Relaxed surfaces of Mg3Co3As4O16 (P21/c)

Miller indices refer to the conventional cell with roughly a = 8.7 Å, b = 5.2 Å, c = 16.1 Å, beta = 112.3°. A slab's termination, or an adsorbate's site, needn't be the most stable one. Unless it was free, the lattice is the bulk crystal's, which may come from another functional.

A (100) slab (16 As, 12 Co, 12 Mg and 64 O atoms), relaxed in r2SCAN+U with the first 36 atoms held:
104
Lattice="10.1483 0 0 0 15.9321 0 0 0 21.7383" pbc="T T F"
O 0.901 7.105 9.412
O 5.975 7.105 9.412
O 1.636 15.071 9.412
O 6.71 15.071 9.412
O 3.065 2.878 9.91
O 8.139 2.878 9.91
O 4.546 10.844 9.91
O 9.62 10.844 9.91
O 0.503 4.582 10.145
O 5.577 4.582 10.145
O 2.034 12.548 10.145
O 7.108 12.548 10.145
Co 5.07 2.665 10.205
Co 10.144 2.665 10.205
Co 2.541 10.631 10.205
Co 7.615 10.631 10.205
O 4.698 0.617 10.593
O 9.772 0.617 10.593
O 2.913 8.583 10.593
O 7.987 8.583 10.593
Mg 2.289 4.33 11.215
Mg 7.363 4.33 11.215
Mg 0.248 12.296 11.215
Mg 5.322 12.296 11.215
O 3.037 6.034 11.787
O 8.111 6.034 11.787
O 4.575 14 11.787
O 9.649 14 11.787
As 2.558 7.609 11.904
As 7.632 7.609 11.904
As 5.053 15.575 11.904
As 10.127 15.575 11.904
O 1.04 2.782 12.008
O 6.115 2.782 12.008
O 1.497 10.748 12.008
O 6.571 10.748 12.008
O 7.954 3.131 7.116
O 2.946 3.154 7.147
O 4.729 11.097 7.117
O 9.742 11.116 7.145
Co 2.547 4.905 7.397
Co 7.691 4.9 7.395
O 5.838 5.234 7.411
O 0.691 5.276 7.4
Co 4.994 12.865 7.394
Co 10.133 12.868 7.398
O 1.84 13.24 7.4
O 6.846 13.199 7.412
O 3.427 0.711 8.032
O 8.511 0.724 8.036
O 4.176 8.689 8.037
O 9.259 8.675 8.034
As 2.607 2.087 8.42
As 7.665 2.085 8.419
As 5.02 10.051 8.419
As 10.079 10.051 8.42
O 0.937 1.831 8.59
O 6.002 1.816 8.604
O 1.601 9.796 8.591
O 6.684 9.783 8.603
O 3.519 5.956 8.697
O 9.166 13.923 8.698
Mg 10.14 0.004 8.765
O 8.569 5.974 8.755
Mg 2.545 7.97 8.765
Mg 7.625 7.963 8.771
O 4.114 13.941 8.752
Mg 5.06 15.928 8.771
As 5.225 5.738 8.9
As 0.125 5.751 8.917
As 2.41 13.716 8.916
As 7.46 13.704 8.9
O 0.976 7.725 12.466
O 6.049 7.727 12.464
O 1.562 15.691 12.466
O 6.636 15.693 12.463
O 3.574 3.125 12.968
O 8.649 3.125 12.967
Mg 4.708 6.404 13
Mg 9.778 6.405 13.005
O 4.036 11.091 12.968
O 9.112 11.091 12.967
Mg 2.907 14.371 13.004
Mg 7.977 14.371 13.001
O 3.996 0.108 13.177
O 9.07 0.106 13.176
Co 2.384 1.518 13.189
Co 7.459 1.517 13.187
O 3.616 8.072 13.176
O 8.689 8.074 13.177
Co 0.153 9.484 13.189
Co 5.226 9.483 13.187
As 0.144 3.235 13.418
As 5.217 3.234 13.418
As 2.393 11.201 13.418
As 7.468 11.2 13.418
O 0.478 4.862 13.652
O 5.553 4.862 13.652
O 2.059 12.828 13.652
O 7.132 12.828 13.652
O 0.9 2.182 14.471
O 5.978 2.184 14.471
O 1.637 10.148 14.471
O 6.707 10.15 14.471

A (100) slab (16 As, 12 Co, 12 Mg and 64 O atoms), relaxed in r2SCAN+U with the first 36 atoms held:
104
Lattice="10.1483 0 0 0 15.9321 0 0 0 21.7383" pbc="T T F"
O 0.901 7.105 8.226
O 5.975 7.105 8.226
O 1.636 15.071 8.226
O 6.71 15.071 8.226
O 3.065 2.878 8.724
O 8.139 2.878 8.724
O 4.546 10.844 8.724
O 9.62 10.844 8.724
Co 5.07 2.665 9.018
Co 10.144 2.665 9.018
O 0.503 4.582 8.959
O 5.577 4.582 8.959
Co 2.541 10.631 9.018
Co 7.615 10.631 9.018
O 2.034 12.548 8.959
O 7.108 12.548 8.959
O 4.698 0.617 9.407
O 9.772 0.617 9.407
O 2.913 8.583 9.407
O 7.987 8.583 9.407
Mg 2.289 4.33 10.028
Mg 7.363 4.33 10.028
Mg 0.248 12.296 10.028
Mg 5.322 12.296 10.028
O 3.037 6.034 10.601
O 8.111 6.034 10.601
O 4.575 14 10.601
O 9.649 14 10.601
As 2.558 7.609 10.718
As 7.632 7.609 10.718
As 5.053 15.575 10.718
As 10.127 15.575 10.718
O 1.04 2.782 10.821
O 6.115 2.782 10.821
O 1.497 10.748 10.821
O 6.571 10.748 10.821
O 2.936 3.137 5.955
O 8.008 3.137 5.955
O 4.676 11.103 5.955
O 9.751 11.104 5.955
Co 2.533 4.901 6.237
Co 7.605 4.9 6.238
O 0.664 5.267 6.212
O 5.736 5.268 6.212
Co 0.006 12.867 6.238
Co 5.081 12.865 6.239
O 1.874 13.234 6.212
O 6.949 13.233 6.212
O 3.431 0.703 6.851
O 8.506 0.704 6.85
O 4.18 8.669 6.851
O 9.254 8.67 6.85
As 2.606 2.078 7.231
As 7.68 2.078 7.231
As 5.005 10.044 7.231
As 10.079 10.045 7.23
O 0.938 1.822 7.411
O 6.012 1.821 7.411
O 1.6 9.787 7.411
O 6.674 9.787 7.41
Mg 5.067 0.001 7.589
Mg 10.142 0.001 7.589
O 3.487 5.972 7.572
O 8.562 5.972 7.571
Mg 2.544 7.968 7.589
Mg 7.618 7.967 7.589
O 4.124 13.938 7.573
O 9.198 13.938 7.573
As 0.114 5.753 7.731
As 5.187 5.753 7.731
As 2.424 13.719 7.731
As 7.498 13.719 7.732
O 0.975 7.726 11.278
O 6.049 7.726 11.278
O 1.562 15.692 11.277
O 6.636 15.692 11.277
O 3.573 3.125 11.78
O 8.648 3.126 11.779
Mg 4.706 6.404 11.817
Mg 9.779 6.404 11.817
O 4.037 11.091 11.78
O 9.112 11.091 11.78
Mg 2.906 14.371 11.816
Mg 7.98 14.371 11.816
O 3.996 0.107 11.99
O 9.07 0.107 11.99
Co 2.384 1.517 12.003
Co 7.459 1.518 12.003
O 3.616 8.073 11.99
O 8.69 8.073 11.99
Co 0.152 9.483 12.004
Co 5.227 9.484 12.004
As 0.142 3.234 12.231
As 5.217 3.234 12.232
As 2.394 11.201 12.232
As 7.469 11.201 12.231
O 0.478 4.862 12.465
O 5.552 4.862 12.465
O 2.058 12.828 12.464
O 7.133 12.828 12.464
O 0.9 2.182 13.284
O 5.975 2.183 13.284
O 1.636 10.149 13.285
O 6.711 10.15 13.285

A (100) slab (16 As, 12 Co, 12 Mg and 64 O atoms), relaxed in r2SCAN+U with the first 36 atoms held:
104
Lattice="10.1483 0 0 0 15.9321 0 0 0 21.7383" pbc="T T F"
O 2.936 3.137 5.954
O 8.008 3.137 5.954
O 4.676 11.103 5.954
O 9.751 11.104 5.954
Co 2.533 4.901 6.236
Co 7.605 4.9 6.237
O 0.664 5.267 6.211
O 5.736 5.268 6.211
Co 0.006 12.867 6.237
Co 5.081 12.865 6.239
O 1.874 13.234 6.211
O 6.949 13.233 6.212
O 3.431 0.703 6.85
O 8.506 0.704 6.85
O 4.18 8.669 6.85
O 9.254 8.67 6.85
As 2.606 2.078 7.23
As 7.68 2.078 7.23
As 5.005 10.044 7.23
As 10.079 10.045 7.23
O 0.938 1.822 7.41
O 6.012 1.821 7.41
O 1.6 9.787 7.41
O 6.674 9.787 7.41
Mg 5.067 0.001 7.588
Mg 10.142 0.001 7.588
O 3.487 5.972 7.572
O 8.562 5.972 7.571
Mg 2.544 7.968 7.588
Mg 7.618 7.967 7.588
O 4.124 13.938 7.572
O 9.198 13.938 7.572
As 0.114 5.753 7.73
As 5.187 5.753 7.731
As 2.424 13.719 7.731
As 7.498 13.719 7.731
O 0.921 7.092 8.272
O 5.996 7.092 8.273
O 1.616 15.059 8.273
O 6.69 15.059 8.272
O 3.139 2.9 8.656
O 8.213 2.9 8.656
O 4.473 10.866 8.656
O 9.547 10.866 8.656
O 0.512 4.581 8.937
O 5.586 4.581 8.937
O 2.025 12.547 8.937
O 7.099 12.547 8.937
Co 0.026 2.633 9.013
Co 5.101 2.633 9.013
Co 2.511 10.599 9.013
Co 7.585 10.599 9.013
O 4.628 0.572 9.484
O 9.702 0.572 9.484
O 2.983 8.538 9.484
O 8.058 8.538 9.484
Mg 2.375 4.185 10.01
Mg 7.45 4.185 10.011
Mg 0.162 12.151 10.011
Mg 5.236 12.151 10.011
O 3.121 5.953 10.611
O 8.195 5.953 10.611
O 4.49 13.918 10.611
O 9.565 13.919 10.611
O 1.15 2.721 10.708
O 6.224 2.72 10.707
O 1.387 10.686 10.707
O 6.462 10.686 10.707
As 2.63 7.591 10.803
As 7.704 7.591 10.803
As 4.981 15.557 10.803
As 10.056 15.557 10.803
O 1.038 7.678 11.331
O 6.112 7.678 11.331
O 1.499 15.644 11.331
O 6.573 15.644 11.331
O 3.66 3.032 11.647
O 8.734 3.032 11.646
O 3.952 10.998 11.646
O 9.026 10.998 11.647
Mg 4.783 6.31 11.753
Mg 9.858 6.31 11.753
Mg 2.828 14.276 11.753
Mg 7.902 14.276 11.753
Co 2.424 1.444 11.968
Co 7.498 1.444 11.968
Co 0.113 9.41 11.968
Co 5.187 9.41 11.968
O 3.924 0.017 12.082
O 8.998 0.017 12.082
As 0.218 3.165 12.122
As 5.292 3.165 12.122
O 3.688 7.983 12.082
O 8.762 7.983 12.081
As 2.319 11.131 12.122
As 7.393 11.131 12.122
O 0.566 4.774 12.402
O 5.641 4.774 12.402
O 1.971 12.74 12.402
O 7.044 12.74 12.401
O 0.932 2.102 13.188
O 6.006 2.102 13.188
O 1.605 10.068 13.188
O 6.679 10.068 13.188

A (100) slab with H added as an adsorbate (16 As, 12 Co, 1 H, 12 Mg and 64 O atoms, net moment 1 μB), relaxed in r2SCAN+U with the first 32 atoms held:
105
Lattice="10.1483 0 0 0 15.9321 0 0 0 21.7383" pbc="T T F"
O 0.9 2.182 5.955
O 5.975 2.183 5.955
O 1.636 10.149 5.954
O 6.711 10.15 5.954
O 0.478 4.862 6.774
O 5.552 4.862 6.774
O 2.058 12.828 6.775
O 7.133 12.828 6.775
As 0.142 3.234 7.008
As 5.217 3.234 7.007
As 2.394 11.201 7.007
As 7.469 11.201 7.008
O 3.996 0.107 7.249
O 9.07 0.107 7.249
Co 2.384 1.517 7.236
Co 7.459 1.518 7.236
O 3.616 8.073 7.249
O 8.69 8.073 7.249
Co 0.152 9.483 7.235
Co 5.227 9.484 7.235
Mg 4.706 6.404 7.422
Mg 9.779 6.404 7.422
Mg 2.906 14.371 7.423
Mg 7.98 14.371 7.423
O 3.573 3.125 7.459
O 8.648 3.126 7.46
O 4.037 11.091 7.459
O 9.112 11.091 7.459
O 0.975 7.726 7.961
O 6.049 7.726 7.961
O 1.562 15.692 7.962
O 6.636 15.692 7.962
O 6.139 2.765 8.446
O 1.061 2.794 8.457
As 2.566 7.632 8.503
As 7.642 7.631 8.501
O 1.482 10.764 8.457
O 6.56 10.768 8.462
As 5.043 15.597 8.497
As 10.117 15.601 8.505
O 3.066 5.993 8.621
O 8.143 5.992 8.629
O 4.534 13.959 8.651
O 9.601 13.964 8.658
Mg 2.333 4.228 9.242
Mg 7.369 4.232 9.206
Mg 0.178 12.152 9.202
Mg 5.258 12.156 9.209
O 4.592 0.646 9.765
O 9.668 0.658 9.772
O 3.018 8.627 9.76
O 8.036 8.603 9.789
O 5.529 4.633 10.146
Co 0.051 2.687 10.246
Co 5.016 2.696 10.167
Co 2.513 10.652 10.241
O 0.595 4.602 10.341
Co 7.56 10.648 10.265
O 1.938 12.585 10.348
O 7.017 12.606 10.357
O 3.086 2.946 10.694
O 8.191 2.962 10.651
O 0.987 7.193 10.749
O 4.482 10.93 10.671
O 9.536 10.934 10.661
O 1.545 15.173 10.768
O 6.632 15.207 10.831
O 6.077 7.09 10.998
As 5.231 5.744 11.448
As 2.295 13.864 11.443
As 0.252 5.887 11.452
As 7.367 13.87 11.471
Mg 4.951 0.01 11.593
Mg 10.069 0.021 11.598
O 3.533 6.053 11.559
O 8.717 6.071 11.617
Mg 7.71 7.948 11.634
Mg 2.603 7.968 11.579
O 3.995 14.023 11.661
O 9.062 14.058 11.702
O 5.948 1.852 11.8
O 1.611 9.796 11.813
O 6.675 9.771 11.836
O 0.887 1.819 11.869
As 7.59 2.089 11.994
As 2.549 2.108 12.134
As 5.019 10.058 12.099
As 10.106 10.078 12.083
O 3.369 0.712 12.447
O 4.177 8.689 12.439
O 9.299 8.693 12.437
O 8.491 0.801 12.478
O 5.573 5.024 12.919
Co 7.573 5.155 12.874
Co 2.755 4.952 12.97
O 0.937 5.563 12.963
Co 4.935 12.903 12.961
Co 10.023 12.921 12.969
O 6.728 13.542 13
O 1.663 13.569 12.983
O 2.779 3.148 13.432
O 7.745 3.155 13.41
O 4.773 11.123 13.388
O 9.861 11.139 13.375
H 8.539 2.867 13.883

A (100) slab with H added as an adsorbate (16 As, 12 Co, 1 H, 12 Mg and 64 O atoms, net moment 1 μB), relaxed in r2SCAN+U with the first 32 atoms held:
105
Lattice="10.1483 0 0 0 15.9321 0 0 0 21.7383" pbc="T T F"
O 0.9 2.182 5.955
O 5.975 2.183 5.955
O 1.636 10.149 5.954
O 6.711 10.15 5.954
O 0.478 4.862 6.774
O 5.552 4.862 6.774
O 2.058 12.828 6.775
O 7.133 12.828 6.775
As 0.142 3.234 7.008
As 5.217 3.234 7.007
As 2.394 11.201 7.007
As 7.469 11.201 7.008
O 3.996 0.107 7.249
O 9.07 0.107 7.249
Co 2.384 1.517 7.236
Co 7.459 1.518 7.236
O 3.616 8.073 7.249
O 8.69 8.073 7.249
Co 0.152 9.483 7.235
Co 5.227 9.484 7.235
Mg 4.706 6.404 7.422
Mg 9.779 6.404 7.422
Mg 2.906 14.371 7.423
Mg 7.98 14.371 7.423
O 3.573 3.125 7.459
O 8.648 3.126 7.46
O 4.037 11.091 7.459
O 9.112 11.091 7.459
O 0.975 7.726 7.961
O 6.049 7.726 7.961
O 1.562 15.692 7.962
O 6.636 15.692 7.962
O 6.143 2.748 8.438
O 1.058 2.819 8.466
As 2.563 7.626 8.493
As 7.645 7.631 8.504
O 1.479 10.767 8.457
O 6.562 10.763 8.463
As 5.043 15.593 8.497
As 10.117 15.6 8.505
O 3.046 5.981 8.573
O 8.15 5.992 8.645
O 4.534 13.955 8.648
O 9.601 13.963 8.658
Mg 7.397 4.201 9.149
Mg 5.255 12.149 9.207
Mg 0.172 12.152 9.21
Mg 2.307 4.271 9.327
O 4.592 0.637 9.77
O 9.668 0.656 9.772
O 2.984 8.613 9.763
O 8.042 8.589 9.801
Co 4.999 2.681 10.136
O 5.535 4.63 10.091
Co 2.509 10.65 10.239
Co 0.059 2.685 10.26
Co 7.545 10.636 10.281
O 0.594 4.586 10.443
O 1.934 12.583 10.356
O 7.011 12.603 10.355
O 8.189 2.962 10.614
O 3.095 2.941 10.703
O 4.482 10.9 10.654
O 9.52 10.943 10.673
O 0.882 7.192 10.78
O 1.541 15.171 10.772
O 6.62 15.204 10.857
O 6.128 7.061 11.027
As 5.157 5.763 11.334
O 3.467 6.062 11.328
As 2.292 13.864 11.449
As 7.355 13.859 11.48
Mg 4.943 0.02 11.608
Mg 10.062 0.022 11.6
As 0.282 5.865 11.579
Mg 2.521 7.959 11.574
Mg 7.772 7.914 11.653
O 3.991 14.019 11.669
O 9.048 14.067 11.713
O 5.945 1.884 11.795
O 6.661 9.73 11.834
O 1.6 9.809 11.815
O 0.887 1.801 11.871
O 8.747 6.014 11.856
As 7.593 2.111 11.971
As 5.001 10.01 12.081
As 10.099 10.105 12.101
As 2.541 2.124 12.153
O 4.154 8.635 12.395
O 3.375 0.735 12.471
O 8.484 0.824 12.471
O 9.293 8.729 12.484
O 5.251 5.062 12.889
Co 7.273 5.193 12.869
Co 4.922 12.859 12.947
Co 3.005 4.981 12.958
O 1.137 5.619 13.014
Co 10.017 12.951 12.99
O 6.717 13.5 13.002
O 1.662 13.577 12.991
O 7.766 3.224 13.35
O 2.71 3.185 13.434
O 4.74 11.076 13.366
O 9.868 11.169 13.392
H 8.602 3.012 13.792

A (100) slab with H added as an adsorbate (16 As, 12 Co, 1 H, 12 Mg and 64 O atoms, net moment 1 μB), relaxed in r2SCAN+U with the first 36 atoms held:
105
Lattice="10.1483 0 0 0 15.9321 0 0 0 21.7383" pbc="T T F"
O 2.936 3.137 5.954
O 8.008 3.137 5.954
O 4.676 11.103 5.954
O 9.751 11.104 5.954
Co 2.533 4.901 6.236
Co 7.605 4.9 6.237
O 0.664 5.267 6.211
O 5.736 5.268 6.211
Co 0.006 12.867 6.237
Co 5.081 12.865 6.239
O 1.874 13.234 6.211
O 6.949 13.233 6.212
O 3.431 0.703 6.85
O 8.506 0.704 6.85
O 4.18 8.669 6.85
O 9.254 8.67 6.85
As 2.606 2.078 7.23
As 7.68 2.078 7.23
As 5.005 10.044 7.23
As 10.079 10.045 7.23
O 0.938 1.822 7.41
O 6.012 1.821 7.41
O 1.6 9.787 7.41
O 6.674 9.787 7.41
Mg 5.067 0.001 7.588
Mg 10.142 0.001 7.588
O 3.487 5.972 7.572
O 8.562 5.972 7.571
Mg 2.544 7.968 7.588
Mg 7.618 7.967 7.588
O 4.124 13.938 7.572
O 9.198 13.938 7.572
As 0.114 5.753 7.73
As 5.187 5.753 7.731
As 2.424 13.719 7.731
As 7.498 13.719 7.731
O 0.924 7.093 8.268
O 5.994 7.096 8.261
O 1.62 15.061 8.27
O 6.686 15.054 8.282
O 4.465 10.883 8.644
O 3.122 2.905 8.661
O 8.208 2.889 8.662
O 9.577 10.836 8.685
O 0.52 4.579 8.929
O 5.582 4.579 8.931
O 2.005 12.547 8.942
O 7.12 12.545 8.935
Co 0.029 2.641 9.008
Co 5.088 2.642 9.005
Co 2.502 10.616 9.016
Co 7.607 10.588 8.979
O 4.596 0.598 9.466
O 9.71 0.582 9.488
O 8.066 8.494 9.486
O 2.955 8.55 9.504
Mg 2.362 4.187 10.027
Mg 7.432 4.155 10.016
Mg 5.272 12.183 10.036
Mg 0.1 12.129 10.078
O 8.148 5.902 10.597
O 3.117 5.961 10.636
O 6.477 10.601 10.614
O 9.561 13.934 10.611
O 4.421 13.959 10.592
O 1.114 2.743 10.729
O 6.171 2.742 10.732
As 7.633 7.533 10.782
As 2.554 7.58 10.797
O 1.45 10.744 10.84
As 4.932 15.588 10.791
As 10.03 15.574 10.818
O 6.004 7.64 11.228
O 0.984 7.632 11.343
O 6.525 15.676 11.314
O 1.461 15.653 11.385
Co 10.006 9.397 11.46
O 4.074 11.081 11.498
O 8.979 11.213 11.586
O 8.687 3.028 11.653
O 3.611 3.057 11.67
Mg 7.836 14.276 11.654
Mg 4.71 6.322 11.82
Mg 9.768 6.338 11.838
Co 5.222 9.401 11.839
Mg 2.811 14.316 11.802
Co 2.38 1.47 11.994
Co 7.448 1.451 11.99
As 7.343 11.185 12.02
O 8.938 0.012 12.072
O 3.894 0.062 12.083
As 0.166 3.18 12.138
As 5.244 3.184 12.149
O 8.599 7.928 12.109
O 3.587 8.047 12.119
As 2.505 11.211 12.107
O 6.795 12.775 12.132
O 0.494 4.785 12.444
O 5.571 4.789 12.469
O 2.112 12.74 12.596
O 6.645 10.135 13.114
O 0.876 2.111 13.203
O 5.959 2.115 13.21
H 2.637 9.251 13.155
O 2.265 10.127 13.418

A (100) slab with H added as an adsorbate (16 As, 12 Co, 1 H, 12 Mg and 64 O atoms, net moment 1 μB), relaxed in r2SCAN+U with the first 32 atoms held:
105
Lattice="10.1483 0 0 0 15.9321 0 0 0 21.7383" pbc="T T F"
O 0.9 2.182 5.955
O 5.975 2.183 5.955
O 1.636 10.149 5.954
O 6.711 10.15 5.954
O 0.478 4.862 6.774
O 5.552 4.862 6.774
O 2.058 12.828 6.775
O 7.133 12.828 6.775
As 0.142 3.234 7.008
As 5.217 3.234 7.007
As 2.394 11.201 7.007
As 7.469 11.201 7.008
O 3.996 0.107 7.249
O 9.07 0.107 7.249
Co 2.384 1.517 7.236
Co 7.459 1.518 7.236
O 3.616 8.073 7.249
O 8.69 8.073 7.249
Co 0.152 9.483 7.235
Co 5.227 9.484 7.235
Mg 4.706 6.404 7.422
Mg 9.779 6.404 7.422
Mg 2.906 14.371 7.423
Mg 7.98 14.371 7.423
O 3.573 3.125 7.459
O 8.648 3.126 7.46
O 4.037 11.091 7.459
O 9.112 11.091 7.459
O 0.975 7.726 7.961
O 6.049 7.726 7.961
O 1.562 15.692 7.962
O 6.636 15.692 7.962
O 6.128 2.763 8.444
O 1.057 2.811 8.464
As 2.563 7.624 8.499
As 7.642 7.631 8.503
O 1.481 10.763 8.457
O 6.556 10.768 8.461
As 5.043 15.592 8.493
As 10.119 15.593 8.498
O 3.065 5.986 8.616
O 8.153 5.995 8.628
O 4.538 13.953 8.649
O 9.603 13.955 8.658
Mg 7.387 4.227 9.158
Mg 0.174 12.141 9.203
Mg 5.224 12.127 9.192
Mg 2.335 4.23 9.285
O 4.669 0.608 9.805
O 9.699 0.632 9.779
O 2.985 8.6 9.778
O 8.057 8.6 9.789
Co 5.08 2.685 10.216
O 5.565 4.623 10.198
Co 0.067 2.695 10.27
Co 2.493 10.621 10.252
Co 7.534 10.609 10.272
O 7.036 12.596 10.349
O 1.969 12.571 10.351
O 8.223 2.972 10.501
O 0.647 4.582 10.476
O 3.114 2.891 10.664
O 0.869 7.194 10.7
O 4.47 10.897 10.657
O 9.509 10.937 10.668
O 6.043 7.148 10.798
O 1.584 15.146 10.809
O 6.718 15.168 11.076
As 5.231 5.835 11.386
As 0.167 5.911 11.492
O 3.525 6.017 11.535
As 2.351 13.835 11.455
Mg 10.131 0.036 11.604
Mg 2.499 7.924 11.584
Mg 7.683 7.872 11.615
As 7.408 13.727 11.574
Mg 4.993 0.043 11.655
H 7.711 0.253 11.689
O 8.63 5.983 11.708
O 4.053 14.007 11.672
O 6.017 1.916 11.845
O 6.641 9.723 11.838
O 1.566 9.77 11.817
O 9.089 14.026 11.806
O 0.923 1.79 11.875
As 2.58 2.103 12.127
As 7.637 2.478 12.063
As 4.98 9.995 12.079
As 10.059 10.054 12.082
O 8.364 0.841 12.182
O 4.139 8.616 12.387
O 9.244 8.671 12.429
O 3.398 0.714 12.485
O 5.732 5.391 12.93
Co 2.652 4.982 12.953
O 0.944 5.791 13
Co 4.908 12.824 12.981
Co 10.123 12.88 13.035
O 1.762 13.507 13.007
Co 7.49 4.687 13.082
O 6.768 13.292 13.063
O 8.449 3.091 13.427
O 2.828 3.186 13.385
O 4.693 11.043 13.376
O 9.813 11.107 13.382

A (100) slab with H added as an adsorbate (16 As, 12 Co, 1 H, 12 Mg and 64 O atoms, net moment 1 μB), relaxed in r2SCAN+U with the first 36 atoms held:
105
Lattice="10.1483 0 0 0 15.9321 0 0 0 21.7383" pbc="T T F"
O 2.936 3.137 5.954
O 8.008 3.137 5.954
O 4.676 11.103 5.954
O 9.751 11.104 5.954
Co 2.533 4.901 6.236
Co 7.605 4.9 6.237
O 0.664 5.267 6.211
O 5.736 5.268 6.211
Co 0.006 12.867 6.237
Co 5.081 12.865 6.239
O 1.874 13.234 6.211
O 6.949 13.233 6.212
O 3.431 0.703 6.85
O 8.506 0.704 6.85
O 4.18 8.669 6.85
O 9.254 8.67 6.85
As 2.606 2.078 7.23
As 7.68 2.078 7.23
As 5.005 10.044 7.23
As 10.079 10.045 7.23
O 0.938 1.822 7.41
O 6.012 1.821 7.41
O 1.6 9.787 7.41
O 6.674 9.787 7.41
Mg 5.067 0.001 7.588
Mg 10.142 0.001 7.588
O 3.487 5.972 7.572
O 8.562 5.972 7.571
Mg 2.544 7.968 7.588
Mg 7.618 7.967 7.588
O 4.124 13.938 7.572
O 9.198 13.938 7.572
As 0.114 5.753 7.73
As 5.187 5.753 7.731
As 2.424 13.719 7.731
As 7.498 13.719 7.731
O 0.92 7.093 8.264
O 6.014 7.085 8.287
O 1.621 15.068 8.263
O 6.695 15.066 8.264
O 3.123 2.895 8.666
O 8.206 2.89 8.664
O 4.459 10.844 8.656
O 9.544 10.856 8.656
O 0.507 4.571 8.925
O 5.587 4.58 8.937
O 2.025 12.557 8.932
O 7.086 12.561 8.946
Co 0.025 2.628 9.011
Co 5.09 2.636 8.998
Co 2.491 10.605 9.017
Co 7.59 10.634 8.986
O 4.612 0.573 9.475
O 9.681 0.571 9.494
O 2.932 8.507 9.525
O 8.085 8.491 9.52
Mg 2.342 4.165 10.012
Mg 5.142 12.133 10.05
Mg 7.452 4.094 10.077
Mg 0.144 12.126 10.061
O 3.043 5.909 10.64
O 6.413 10.651 10.646
O 4.431 13.926 10.599
O 9.521 13.908 10.608
O 6.16 2.68 10.722
O 8.194 5.902 10.653
As 7.545 7.469 10.697
O 1.455 10.748 10.708
O 1.091 2.766 10.752
As 2.526 7.552 10.83
As 9.999 15.544 10.815
As 4.931 15.554 10.797
O 5.954 7.588 11.184
O 0.936 7.587 11.347
O 1.439 15.645 11.355
O 6.518 15.602 11.351
O 8.99 11.102 11.482
O 8.658 2.994 11.646
O 3.995 11.054 11.61
O 3.603 3.029 11.696
Co 0.088 9.449 11.72
Mg 7.838 14.204 11.74
Mg 4.649 6.247 11.801
Co 5.083 9.384 11.766
Mg 2.777 14.275 11.754
Mg 9.772 6.328 11.935
Co 2.358 1.438 11.989
Co 7.435 1.392 11.991
As 7.396 11.104 12.022
O 3.871 0.029 12.07
As 5.244 3.14 12.141
O 3.614 7.947 12.099
O 8.924 15.907 12.089
As 0.131 3.15 12.165
O 8.435 7.898 12.202
As 2.349 11.124 12.164
O 5.619 4.752 12.396
O 1.983 12.738 12.444
O 6.927 12.661 12.41
O 0.398 4.746 12.561
H 7.899 8.607 12.709
O 6.885 9.829 13.006
O 0.843 2.059 13.203
O 5.961 2.086 13.214
O 1.805 10.025 13.244
